Relaxed point defects in Ba3SrRu2O9 (P63/mmc)

Each is one defect in a periodic cell, named by the atoms that it adds and removes. Nearby atoms may have rearranged, and its site needn't be the most stable one. Unless it was free, the lattice is the bulk crystal's, which may come from another functional.

One interstitial He atom (Ba12HeO36Ru8Sr4), relaxed in r2SCAN with the lattice free:
61
Lattice="5.9481 0.005 0.0077 5.9567 10.3029 -0.0068 11.9163 -0.0118 15.4233" pbc="T T T"
Sr 8.932 5.295 0.052
O 1.733 0.765 1.342
O 4.441 1.111 1.336
O 8.743 3.317 1.382
Ba 5.952 3.431 1.413
O 7.404 6.259 1.631
O 10.573 5.965 1.672
O 11.695 8.496 1.704
Ba 8.93 8.56 1.914
Ru 2.987 1.727 2.352
Ru 11.894 6.877 2.648
O 3.123 0.162 3.691
O 7.522 2.347 3.717
O 10.202 2.601 3.723
Ba 11.921 10.294 3.83
Ba 8.946 5.145 3.874
O 12.064 5.329 3.945
O 13.17 7.773 4.003
O 10.504 7.508 4.055
Ru 8.938 1.664 5.075
Ru 11.943 6.841 5.371
Ba 11.953 3.398 5.691
O 10.417 0.947 5.981
O 8.763 3.27 6.046
O 7.629 0.727 6.05
O 13.443 6.16 6.272
Ba 14.905 8.551 6.263
O 10.71 5.819 6.354
O 11.786 8.356 6.465
Sr 11.907 0.141 7.715
He 10.426 2.558 7.734
Sr 8.95 4.979 7.754
O 15.025 7.067 8.997
O 16.101 9.605 9.107
Ba 11.908 6.872 9.197
O 13.369 9.262 9.191
O 12.095 1.853 9.419
O 13.226 4.394 9.418
O 10.439 4.173 9.488
Ba 8.904 1.722 9.781
Ru 14.87 8.582 10.091
Ru 11.919 3.457 10.394
O 16.309 7.916 11.406
O 13.642 7.65 11.46
O 14.749 10.095 11.517
Ba 14.892 5.13 11.632
Ba 17.868 10.278 11.588
O 10.656 2.518 11.745
O 13.335 2.775 11.752
O 17.732 4.959 11.777
Ru 14.92 8.546 12.813
Ru 17.869 3.394 13.116
Ba 17.884 6.864 13.548
O 15.12 6.928 13.758
O 19.411 9.164 13.832
O 16.242 9.459 13.789
Ba 14.905 1.689 14.056
O 12.115 1.805 14.087
O 16.414 4.009 14.131
O 19.122 4.358 14.128
Sr 17.882 10.128 15.409
